Relaxed structures: Pb(111) on Ti-ended Ti2AlN(0001) (211 MAX structure)

The metal film is strained to fit the substrate, and the learned potential PET-MAD placed it. DFT then relaxed the substrate's upper half and the film's two nearest planes, with the rest of the film rigid.

The substrate's slab alone (26 Al, 26 N and 52 Ti atoms), relaxed in r2SCAN+rVV10:
104
Lattice="-7.4273 -7.7187 0 2.971 -10.2916 0 0 0 33.8196" pbc="T T F"
Al -4.456 -16.295 5.5
Al -2.971 -13.722 5.5
Al -4.456 -11.149 5.5
Al -1.485 -11.149 5.5
Al 1.486 -11.149 5.5
Al -5.942 -8.576 5.5
Al -2.971 -8.576 5.5
Al 0 -8.576 5.5
Al -4.456 -6.003 5.5
Al -1.485 -6.003 5.5
Al 1.486 -6.004 5.5
Al -2.971 -3.431 5.5
Al 0 -3.431 5.5
Ti -4.456 -14.58 7.725
Ti -1.485 -14.58 7.725
Ti -5.942 -12.007 7.725
Ti -2.971 -12.007 7.725
Ti 0 -12.007 7.725
Ti -4.456 -9.434 7.725
Ti -1.485 -9.434 7.725
Ti 1.486 -9.434 7.725
Ti -5.942 -6.861 7.725
Ti -2.971 -6.861 7.725
Ti 0 -6.861 7.725
Ti -1.485 -4.288 7.725
Ti 0 -1.715 7.725
N -2.971 -15.438 8.906
N -4.456 -12.865 8.906
N -1.485 -12.865 8.906
N -5.942 -10.292 8.906
N -2.971 -10.292 8.906
N 0 -10.292 8.906
N -4.456 -7.719 8.906
N -1.485 -7.719 8.906
N 1.486 -7.719 8.906
N -2.971 -5.146 8.906
N 0 -5.146 8.906
N -1.485 -2.573 8.906
N 0 0 8.906
Ti -4.456 -16.295 10.068
Ti -2.971 -13.722 10.068
Ti -4.456 -11.149 10.068
Ti -1.485 -11.149 10.068
Ti 1.485 -11.149 10.068
Ti -5.942 -8.576 10.068
Ti -2.971 -8.576 10.068
Ti 0 -8.576 10.068
Ti -4.456 -6.003 10.068
Ti -1.485 -6.003 10.068
Ti 1.485 -6.003 10.068
Ti -2.971 -3.43 10.068
Ti 0 -3.43 10.068
Al -4.456 -14.58 12.303
Al -1.485 -14.58 12.303
Al -5.942 -12.007 12.303
Al -2.971 -12.007 12.303
Al 0 -12.007 12.303
Al -4.456 -9.434 12.303
Al -1.485 -9.434 12.303
Al 1.485 -9.434 12.303
Al -5.942 -6.861 12.303
Al -2.971 -6.861 12.303
Al 0 -6.861 12.303
Al -1.485 -4.288 12.303
Al 0 -1.715 12.303
Ti -4.458 -16.296 14.547
Ti -2.973 -13.723 14.547
Ti -4.458 -11.151 14.547
Ti -1.487 -11.151 14.547
Ti 1.484 -11.151 14.547
Ti -5.944 -8.578 14.547
Ti -2.973 -8.578 14.547
Ti -0.002 -8.578 14.547
Ti -4.458 -6.005 14.547
Ti -1.487 -6.005 14.547
Ti 1.484 -6.005 14.547
Ti -2.973 -3.432 14.547
Ti -0.002 -3.432 14.547
N -2.973 -15.439 15.709
N -4.459 -12.866 15.709
N -1.488 -12.866 15.709
N -5.944 -10.293 15.709
N -2.973 -10.293 15.709
N -0.002 -10.293 15.709
N -4.459 -7.721 15.709
N -1.488 -7.721 15.709
N 1.483 -7.721 15.709
N -2.973 -5.148 15.709
N -0.002 -5.148 15.709
N -1.488 -2.575 15.709
N -0.002 -0.002 15.709
Ti -4.458 -14.582 16.838
Ti -1.487 -14.582 16.838
Ti -5.944 -12.009 16.838
Ti -2.973 -12.009 16.838
Ti -0.002 -12.009 16.838
Ti -4.458 -9.436 16.838
Ti -1.487 -9.436 16.838
Ti 1.484 -9.436 16.838
Ti -5.944 -6.863 16.838
Ti -2.973 -6.863 16.838
Ti -0.002 -6.863 16.838
Ti -1.487 -4.29 16.838
Ti -0.002 -1.717 16.838

The strained film alone (36 Pb atoms), relaxed in r2SCAN+rVV10:
36
Lattice="-7.4273 -7.7187 0 2.971 -10.2916 0 0 0 33.8196" pbc="T T F"
Pb -3.307 -15.506 19.256
Pb -0.831 -12.933 19.256
Pb -4.297 -12.076 19.256
Pb 1.645 -10.361 19.256
Pb -1.821 -9.503 19.256
Pb -5.287 -8.645 19.256
Pb 0.655 -6.93 19.256
Pb -2.812 -6.072 19.256
Pb -0.336 -3.499 19.256
Pb -4.788 -14.08 21.917
Pb -2.313 -11.507 21.917
Pb -5.779 -10.649 21.917
Pb 0.163 -8.934 21.917
Pb -3.303 -8.076 21.917
Pb -6.769 -7.218 21.917
Pb -0.827 -5.503 21.917
Pb -4.293 -4.646 21.917
Pb -1.818 -2.073 21.917
Pb -2.812 -13.505 24.833
Pb -0.336 -10.932 24.833
Pb -3.802 -10.074 24.833
Pb 2.139 -8.359 24.833
Pb -1.327 -7.501 24.833
Pb -4.793 -6.644 24.833
Pb 1.149 -4.928 24.833
Pb -2.317 -4.071 24.833
Pb 0.159 -1.498 24.833
Pb -3.307 -15.506 27.693
Pb -0.831 -12.933 27.693
Pb -4.297 -12.075 27.693
Pb 1.644 -10.36 27.693
Pb -1.822 -9.502 27.693
Pb -5.288 -8.645 27.693
Pb 0.654 -6.929 27.693
Pb -2.812 -6.072 27.693
Pb -0.336 -3.499 27.693
